Relaxed structures from a DFT study of the Hf vacancy on Hf/Si-terminated FeB-type HfSi(110)

They can include metastable forms and reference structures, such as a clean host or a free molecule. Learned potentials proposed many of the starting structures, and made any amorphous part.

A slab (Hf47Si48), relaxed in r2SCAN with the first 40 atoms held:
95
Lattice="10.4524 -7.8349 0 10.4524 7.8349 0 0 0 24" pbc="T T F"
Hf 3.271 0.018 6.5
Hf 8.497 0.018 6.5
Hf 13.723 0.018 6.5
Hf 18.95 0.018 6.5
Si 11.18 -7.02 6.938
Si 5.954 0.815 6.938
Si 11.18 0.815 6.938
Si 16.406 0.815 6.938
Si 8.567 -2.585 7.222
Si 13.793 -2.585 7.222
Si 8.567 5.25 7.222
Si 13.793 5.25 7.222
Hf 5.884 -1.787 7.66
Hf 11.11 -1.787 7.66
Hf 16.336 -1.787 7.66
Hf 11.11 6.048 7.66
Hf 9.795 -4.807 8.153
Hf 4.569 3.028 8.153
Hf 9.795 3.028 8.153
Hf 15.021 3.028 8.153
Si 7.112 -4.01 8.591
Si 12.338 -4.01 8.591
Si 7.112 3.825 8.591
Si 12.338 3.825 8.591
Si 4.499 0.425 8.875
Si 9.725 0.425 8.875
Si 14.951 0.425 8.875
Si 20.178 0.425 8.875
Hf 1.955 1.223 9.313
Hf 7.182 1.223 9.313
Hf 12.408 1.223 9.313
Hf 17.634 1.223 9.313
Hf 3.271 -1.797 9.806
Hf 8.497 -1.797 9.806
Hf 13.723 -1.797 9.806
Hf 8.497 6.037 9.806
Si 5.954 -1 10.243
Si 11.18 -1 10.243
Si 16.406 -1 10.243
Si 11.18 6.835 10.243
Si 8.557 -4.392 10.519
Si 13.777 -4.389 10.533
Si 8.558 3.44 10.526
Si 13.783 3.446 10.527
Hf 5.869 -3.596 10.964
Hf 11.092 -3.587 11.001
Hf 5.86 4.231 10.97
Hf 11.096 4.242 10.968
Hf 9.794 -6.592 11.456
Hf 4.565 1.244 11.46
Hf 9.801 1.225 11.461
Hf 15.019 1.231 11.456
Si 12.362 -5.783 11.932
Si 7.142 2.035 11.912
Si 12.363 2.044 11.907
Si 17.583 2.039 11.908
Si 4.503 -1.355 12.141
Si 9.733 6.476 12.137
Si 9.762 -1.389 12.151
Si 14.937 -1.359 12.156
Hf 7.213 -0.559 12.613
Hf 1.968 -0.541 12.615
Hf 12.421 -0.538 12.6
Hf 17.651 -0.546 12.61
Hf 8.486 -3.583 13.092
Hf 13.755 -3.585 13.136
Hf 8.525 4.248 13.119
Hf 13.716 4.264 13.127
Si 5.92 -2.77 13.495
Si 16.418 -2.768 13.484
Si 11.157 5.074 13.501
Si 11.23 -2.711 13.697
Si 8.531 -6.132 13.985
Si 3.314 1.715 14.012
Si 8.558 1.705 14.005
Si 13.755 1.705 13.985
Hf 11.083 -5.329 14.248
Hf 5.887 2.506 14.223
Hf 11.125 2.502 14.24
Hf 16.329 2.496 14.224
Hf 4.596 -0.561 14.658
Hf 9.809 -0.552 14.655
Hf 15.039 -0.588 14.676
Hf 9.826 7.272 14.651
Si 12.416 0.246 15.243
Si 1.878 0.291 15.325
Si 7.11 0.29 15.311
Si 17.554 0.284 15.315
Si 4.682 -3.151 15.547
Si 9.798 -3.196 15.506
Si 15.213 -3.165 15.489
Hf 7.275 -2.279 15.645
Hf 17.759 -2.292 15.638
Si 9.935 4.683 15.554
Hf 12.514 5.564 15.657

A slab (Hf47Si48), relaxed in r2SCAN with the first 40 atoms held:
95
Lattice="10.4524 -7.8349 0 10.4524 7.8349 0 0 0 24" pbc="T T F"
Hf 3.271 0.018 6.5
Hf 8.497 0.018 6.5
Hf 13.723 0.018 6.5
Hf 18.95 0.018 6.5
Si 11.18 -7.02 6.938
Si 5.954 0.815 6.938
Si 11.18 0.815 6.938
Si 16.406 0.815 6.938
Si 8.567 -2.585 7.222
Si 13.793 -2.585 7.222
Si 8.567 5.25 7.222
Si 13.793 5.25 7.222
Hf 5.884 -1.787 7.66
Hf 11.11 -1.787 7.66
Hf 16.336 -1.787 7.66
Hf 11.11 6.048 7.66
Hf 9.795 -4.807 8.153
Hf 4.569 3.028 8.153
Hf 9.795 3.028 8.153
Hf 15.021 3.028 8.153
Si 7.112 -4.01 8.591
Si 12.338 -4.01 8.591
Si 7.112 3.825 8.591
Si 12.338 3.825 8.591
Si 4.499 0.425 8.875
Si 9.725 0.425 8.875
Si 14.951 0.425 8.875
Si 20.178 0.425 8.875
Hf 1.955 1.223 9.313
Hf 7.182 1.223 9.313
Hf 12.408 1.223 9.313
Hf 17.634 1.223 9.313
Hf 3.271 -1.797 9.806
Hf 8.497 -1.797 9.806
Hf 13.723 -1.797 9.806
Hf 8.497 6.037 9.806
Si 5.954 -1 10.243
Si 11.18 -1 10.243
Si 16.406 -1 10.243
Si 11.18 6.835 10.243
Si 8.567 -4.39 10.537
Si 13.755 -4.414 10.537
Si 8.55 3.448 10.53
Si 13.782 3.443 10.529
Hf 5.877 -3.596 10.972
Hf 11.096 -3.586 10.962
Hf 5.854 4.238 10.969
Hf 11.095 4.237 10.969
Hf 9.782 -6.606 11.462
Hf 4.558 1.229 11.465
Hf 9.788 1.242 11.456
Hf 15.009 1.233 11.458
Si 7.122 2.04 11.915
Si 12.353 2.03 11.916
Si 17.57 2.034 11.911
Si 12.298 -5.74 12.029
Si 4.504 -1.364 12.137
Si 9.761 -1.372 12.145
Si 14.944 -1.356 12.143
Si 9.733 6.475 12.136
Hf 1.974 -0.561 12.599
Hf 7.212 -0.559 12.605
Hf 12.403 -0.56 12.623
Hf 17.632 -0.55 12.599
Hf 8.467 -3.55 13.118
Hf 13.734 -3.555 13.115
Hf 8.476 4.27 13.126
Hf 13.713 4.255 13.125
Si 11.136 -2.939 13.55
Si 5.919 -2.765 13.498
Si 16.367 -2.756 13.502
Si 11.14 5.071 13.497
Si 8.514 -6.114 13.952
Si 3.272 1.722 13.977
Si 8.527 1.732 14.002
Si 13.757 1.705 13.988
Hf 5.854 2.508 14.229
Hf 11.097 2.515 14.229
Hf 16.317 2.504 14.225
Hf 4.597 -0.546 14.636
Hf 9.829 -0.506 14.634
Hf 9.84 7.299 14.628
Hf 15.042 -0.556 14.663
Si 1.964 0.252 15.276
Si 7.109 0.295 15.306
Si 12.333 0.297 15.319
Si 17.574 0.312 15.298
Si 4.687 -3.132 15.554
Si 15.136 -3.14 15.557
Si 9.884 -3.025 15.599
Hf 7.299 -2.277 15.645
Hf 17.741 -2.252 15.644
Si 9.902 4.72 15.553
Hf 12.527 5.541 15.641
Hf 12.476 -2.256 15.657

A slab (Hf47Si48), relaxed in r2SCAN with the first 40 atoms held:
95
Lattice="10.4524 -7.8349 0 10.4524 7.8349 0 0 0 24" pbc="T T F"
Hf 3.271 0.018 6.5
Hf 8.497 0.018 6.5
Hf 13.723 0.018 6.5
Hf 18.95 0.018 6.5
Si 11.18 -7.02 6.938
Si 5.954 0.815 6.938
Si 11.18 0.815 6.938
Si 16.406 0.815 6.938
Si 8.567 -2.585 7.222
Si 13.793 -2.585 7.222
Si 8.567 5.25 7.222
Si 13.793 5.25 7.222
Hf 5.884 -1.787 7.66
Hf 11.11 -1.787 7.66
Hf 16.336 -1.787 7.66
Hf 11.11 6.048 7.66
Hf 9.795 -4.807 8.153
Hf 4.569 3.028 8.153
Hf 9.795 3.028 8.153
Hf 15.021 3.028 8.153
Si 7.112 -4.01 8.591
Si 12.338 -4.01 8.591
Si 7.112 3.825 8.591
Si 12.338 3.825 8.591
Si 4.499 0.425 8.875
Si 9.725 0.425 8.875
Si 14.951 0.425 8.875
Si 20.178 0.425 8.875
Hf 1.955 1.223 9.313
Hf 7.182 1.223 9.313
Hf 12.408 1.223 9.313
Hf 17.634 1.223 9.313
Hf 3.271 -1.797 9.806
Hf 8.497 -1.797 9.806
Hf 13.723 -1.797 9.806
Hf 8.497 6.037 9.806
Si 5.954 -1 10.243
Si 11.18 -1 10.243
Si 16.406 -1 10.243
Si 11.18 6.835 10.243
Si 8.554 -4.391 10.534
Si 13.784 -4.387 10.517
Si 8.559 3.448 10.528
Si 13.781 3.45 10.532
Hf 5.874 -3.593 10.974
Hf 11.097 -3.598 10.965
Hf 5.867 4.242 10.977
Hf 11.1 4.248 10.968
Hf 9.798 -6.597 11.46
Hf 4.57 1.243 11.451
Hf 9.803 1.237 11.455
Hf 15.027 1.241 11.453
Si 12.363 -5.797 11.912
Si 7.141 2.041 11.905
Si 17.576 2.041 11.928
Si 12.364 2.051 11.912
Si 4.5 -1.361 12.14
Si 9.726 -1.364 12.127
Si 9.734 6.478 12.137
Si 14.969 -1.292 12.227
Hf 1.975 -0.546 12.61
Hf 7.194 -0.545 12.609
Hf 12.4 -0.542 12.61
Hf 17.666 -0.534 12.643
Hf 8.488 -3.571 13.137
Hf 13.709 -3.588 13.086
Hf 8.486 4.27 13.136
Hf 13.713 4.259 13.141
Si 5.918 -2.761 13.502
Si 11.149 -2.754 13.492
Si 16.363 -2.707 13.508
Si 11.15 5.073 13.499
Si 13.747 1.607 13.917
Si 8.607 -6.101 13.988
Si 3.337 1.711 13.988
Si 8.544 1.726 13.987
Hf 11.15 -5.301 14.243
Hf 5.894 2.526 14.207
Hf 11.097 2.517 14.226
Hf 16.357 2.521 14.26
Hf 9.786 -0.544 14.625
Hf 9.875 7.294 14.647
Hf 4.606 -0.561 14.654
Si 1.909 0.299 15.317
Si 7.109 0.304 15.304
Si 12.272 0.352 15.294
Si 17.702 0.396 15.326
Si 15.183 -3.191 15.509
Si 4.693 -3.14 15.561
Si 9.964 -3.109 15.569
Hf 7.294 -2.261 15.642
Hf 12.593 -2.217 15.581
Hf 17.715 -2.199 15.621
Si 9.899 4.709 15.555
Hf 12.501 5.568 15.654

A slab (Hf47Si48), relaxed in r2SCAN with the first 40 atoms held:
95
Lattice="10.4524 -7.8349 0 10.4524 7.8349 0 0 0 24" pbc="T T F"
Hf 3.271 0.018 6.5
Hf 8.497 0.018 6.5
Hf 13.723 0.018 6.5
Hf 18.95 0.018 6.5
Si 11.18 -7.02 6.938
Si 5.954 0.815 6.938
Si 11.18 0.815 6.938
Si 16.406 0.815 6.938
Si 8.567 -2.585 7.222
Si 13.793 -2.585 7.222
Si 8.567 5.25 7.222
Si 13.793 5.25 7.222
Hf 5.884 -1.787 7.66
Hf 11.11 -1.787 7.66
Hf 16.336 -1.787 7.66
Hf 11.11 6.048 7.66
Hf 9.795 -4.807 8.153
Hf 4.569 3.028 8.153
Hf 9.795 3.028 8.153
Hf 15.021 3.028 8.153
Si 7.112 -4.01 8.591
Si 12.338 -4.01 8.591
Si 7.112 3.825 8.591
Si 12.338 3.825 8.591
Si 4.499 0.425 8.875
Si 9.725 0.425 8.875
Si 14.951 0.425 8.875
Si 20.178 0.425 8.875
Hf 1.955 1.223 9.313
Hf 7.182 1.223 9.313
Hf 12.408 1.223 9.313
Hf 17.634 1.223 9.313
Hf 3.271 -1.797 9.806
Hf 8.497 -1.797 9.806
Hf 13.723 -1.797 9.806
Hf 8.497 6.037 9.806
Si 5.954 -1 10.243
Si 11.18 -1 10.243
Si 16.406 -1 10.243
Si 11.18 6.835 10.243
Si 8.569 -4.385 10.485
Si 13.783 -4.393 10.539
Si 8.554 3.444 10.529
Si 13.778 3.446 10.531
Hf 5.872 -3.586 10.988
Hf 11.1 -3.588 10.999
Hf 5.863 4.239 10.978
Hf 11.088 4.247 10.968
Hf 14.998 1.228 11.447
Hf 9.813 -6.577 11.458
Hf 4.571 1.227 11.463
Hf 9.787 1.221 11.461
Si 17.621 2.042 11.84
Si 12.377 -5.786 11.937
Si 7.136 2.042 11.907
Si 12.342 2.04 11.906
Si 9.734 6.489 12.149
Si 4.544 -1.386 12.158
Si 9.746 -1.377 12.173
Si 14.928 -1.362 12.159
Hf 1.989 -0.556 12.62
Hf 12.401 -0.555 12.596
Hf 7.208 -0.55 12.596
Hf 17.641 -0.511 12.653
Hf 8.548 -3.606 13.041
Hf 8.524 4.266 13.127
Hf 13.741 4.253 13.126
Hf 13.775 -3.597 13.152
Si 16.424 -2.752 13.502
Si 11.17 5.068 13.504
Si 6.057 -2.766 13.665
Si 11.246 -2.743 13.672
Si 8.527 -6.142 13.928
Si 3.336 1.686 14.021
Si 8.526 1.71 13.994
Si 13.67 1.679 14.002
Hf 16.224 2.381 13.998
Hf 11.07 -5.347 14.249
Hf 5.897 2.511 14.238
Hf 11.084 2.492 14.235
Hf 4.621 -0.592 14.675
Hf 9.761 -0.579 14.697
Hf 14.998 -0.594 14.686
Hf 9.836 7.293 14.673
Si 12.345 0.206 15.246
Si 7.181 0.262 15.241
Si 1.908 0.267 15.331
Si 17.515 0.411 15.409
Si 15.233 -3.158 15.514
Si 4.734 -3.258 15.559
Si 9.898 -3.161 15.553
Hf 17.76 -2.218 15.647
Si 9.943 4.71 15.559
Hf 12.557 5.53 15.652
Hf 7.544 -4.29 15.787
